Relaxed point defects in Zr3Sc2Ge5 (Cmcm)

Each is one defect in a periodic cell, named by the atoms that it adds and removes. Nearby atoms may have rearranged, and its site needn't be the most stable one. Unless it was free, the lattice is the bulk crystal's, which may come from another functional.

One Sc vacancy (Ge30Sc11Zr18), relaxed in r2SCAN:
59
Lattice="0 -10.0929 0 -9.7734 5.0465 0 0 0 -11.5009" pbc="T T T"
Zr -0.024 -8.714 -10.543
Ge -7.818 -5.93 -10.543
Ge -3.913 -5.944 -10.543
Zr -1.909 -3.673 -10.543
Ge -5.872 -0.993 -10.543
Ge -9.772 -0.935 -10.543
Ge -1.971 -0.925 -10.543
Zr -7.847 1.405 -10.543
Sc -3.904 1.395 -10.543
Ge -7.75 -4.14 -8.685
Ge -3.967 -4.146 -8.683
Sc -5.865 -6.395 -8.633
Zr -1.923 -6.435 -8.631
Ge 0.001 -4.121 -8.624
Zr -7.847 -1.38 -8.63
Sc -3.912 -1.393 -8.632
Zr -0.007 -1.383 -8.631
Ge -5.861 0.926 -8.649
Ge -1.97 0.904 -8.626
Zr -0.005 -8.718 -6.712
Ge -3.9 -5.953 -6.718
Ge -7.819 -5.939 -6.718
Sc -5.866 -3.672 -6.708
Zr -1.929 -3.67 -6.708
Ge -9.766 -0.928 -6.709
Ge -5.859 -0.938 -6.722
Ge -1.974 -0.915 -6.711
Zr -7.832 1.386 -6.722
Sc -3.918 1.389 -6.723
Sc -5.869 -6.43 -4.792
Zr -1.926 -6.427 -4.792
Ge -7.813 -4.141 -4.792
Ge -3.911 -4.125 -4.792
Zr -7.828 -1.389 -4.792
Sc -3.918 -1.383 -4.792
Zr -0.009 -1.381 -4.792
Ge -9.764 0.93 -4.792
Ge -5.864 0.916 -4.792
Ge -1.971 0.916 -4.792
Zr -0.005 -8.718 -2.873
Ge -3.9 -5.953 -2.867
Ge -7.819 -5.939 -2.866
Sc -5.866 -3.672 -2.876
Zr -1.929 -3.67 -2.876
Ge -9.766 -0.928 -2.875
Ge -5.859 -0.938 -2.862
Ge -1.974 -0.915 -2.873
Zr -7.832 1.386 -2.862
Sc -3.918 1.389 -2.861
Sc -5.865 -6.395 -0.951
Zr -1.923 -6.435 -0.953
Ge 0.001 -4.121 -0.96
Zr -7.847 -1.38 -0.954
Sc -3.912 -1.393 -0.952
Zr -0.007 -1.383 -0.953
Ge -1.97 0.904 -0.958
Ge -7.75 -4.14 -0.899
Ge -3.967 -4.146 -0.901
Ge -5.861 0.926 -0.935

One Zr vacancy (Ge30Sc12Zr17), relaxed in r2SCAN:
59
Lattice="0 -10.0929 0 -9.7734 5.0465 0 0 0 -11.5009" pbc="T T T"
Ge -7.804 -5.968 -10.543
Ge -0.001 -5.955 -10.543
Ge -3.894 -5.947 -10.543
Zr -9.761 -3.654 -10.543
Sc -5.895 -3.675 -10.543
Ge -1.951 -0.993 -10.543
Ge -5.861 -0.943 -10.543
Zr -7.816 1.386 -10.543
Sc -3.919 1.378 -10.543
Ge -3.85 -4.16 -8.679
Ge -0.08 -4.117 -8.71
Ge -1.963 0.91 -8.652
Sc -5.873 -6.431 -8.634
Zr -1.927 -6.416 -8.634
Ge -7.806 -4.132 -8.619
Zr -7.841 -1.381 -8.635
Sc -3.912 -1.389 -8.623
Ge -5.863 0.919 -8.623
Zr -9.756 3.667 -8.627
Zr -0.013 -8.695 -6.716
Ge -7.816 -5.954 -6.709
Ge -3.929 -5.943 -6.718
Sc -5.863 -3.666 -6.709
Zr -1.924 -3.676 -6.729
Ge -9.763 -0.896 -6.724
Ge -5.861 -0.92 -6.707
Ge -1.966 -0.927 -6.723
Zr -7.845 1.379 -6.716
Sc -3.898 1.396 -6.724
Sc -5.873 -6.426 -4.792
Zr -1.924 -6.418 -4.792
Ge -7.816 -4.131 -4.792
Ge -3.91 -4.116 -4.792
Zr -7.845 -1.383 -4.792
Sc -3.901 -1.378 -4.792
Zr -0.004 -1.384 -4.792
Ge -9.764 0.927 -4.792
Ge -5.866 0.933 -4.792
Ge -1.964 0.899 -4.792
Zr -0.013 -8.695 -2.868
Ge -7.816 -5.954 -2.875
Ge -3.929 -5.943 -2.866
Sc -5.863 -3.666 -2.875
Zr -1.924 -3.676 -2.855
Ge -9.763 -0.896 -2.86
Ge -5.861 -0.92 -2.877
Ge -1.966 -0.927 -2.861
Zr -7.845 1.379 -2.868
Sc -3.898 1.396 -2.86
Zr -1.927 -6.416 -0.95
Ge -7.806 -4.132 -0.965
Sc -3.912 -1.389 -0.962
Ge -5.863 0.919 -0.961
Zr -9.756 3.667 -0.957
Sc -5.873 -6.431 -0.95
Ge -3.85 -4.16 -0.905
Ge -0.08 -4.117 -0.874
Zr -7.841 -1.381 -0.949
Ge -1.963 0.91 -0.932

One Ge vacancy (Ge29Sc12Zr18, net moment 0.8 μB), relaxed in r2SCAN:
59
Lattice="0 -10.0929 0 -9.7734 5.0465 0 0 0 -11.5009" pbc="T T T"
Zr 0 -8.722 -10.543
Ge -7.815 -5.98 -10.543
Ge -3.914 -5.974 -10.543
Sc -5.866 -3.668 -10.543
Zr -1.944 -3.665 -10.543
Ge -9.735 -0.937 -10.543
Ge -2.032 -0.914 -10.543
Zr -7.821 1.349 -10.543
Sc -3.921 1.374 -10.543
Ge -5.867 0.805 -8.683
Sc -5.866 -6.474 -8.62
Zr -1.923 -6.428 -8.631
Ge -7.796 -4.144 -8.633
Ge -3.923 -4.125 -8.627
Ge -0.002 -4.124 -8.627
Zr -7.847 -1.382 -8.603
Sc -3.91 -1.382 -8.576
Zr -0.017 -1.378 -8.633
Ge -1.963 0.914 -8.622
Ge -7.813 -5.953 -6.713
Ge -3.908 -5.967 -6.71
Ge 0 -5.973 -6.712
Zr -9.764 -3.661 -6.714
Sc -5.868 -3.657 -6.718
Zr -1.934 -3.661 -6.712
Ge -5.87 -0.922 -6.719
Ge -1.965 -0.907 -6.703
Zr -7.823 1.386 -6.718
Sc -3.933 1.382 -6.715
Sc -5.869 -6.424 -4.792
Zr -1.922 -6.426 -4.792
Ge -7.804 -4.128 -4.792
Ge -3.914 -4.121 -4.792
Zr -7.842 -1.369 -4.792
Sc -3.919 -1.371 -4.792
Zr -0.002 -1.375 -4.792
Ge -9.767 0.935 -4.792
Ge -5.871 0.941 -4.792
Ge -1.971 0.921 -4.792
Ge -7.813 -5.953 -2.871
Ge -3.908 -5.967 -2.874
Ge 0 -5.973 -2.872
Zr -9.764 -3.661 -2.87
Sc -5.868 -3.657 -2.866
Zr -1.934 -3.661 -2.873
Ge -5.87 -0.922 -2.865
Ge -1.965 -0.907 -2.881
Zr -7.823 1.386 -2.866
Sc -3.933 1.382 -2.869
Sc -5.866 -6.474 -0.964
Zr -1.923 -6.428 -0.953
Ge -7.796 -4.144 -0.951
Ge -3.923 -4.125 -0.957
Ge -0.002 -4.124 -0.957
Zr -7.847 -1.382 -0.981
Sc -3.91 -1.382 -1.008
Zr -0.017 -1.378 -0.951
Ge -1.963 0.914 -0.962
Ge -5.867 0.805 -0.901
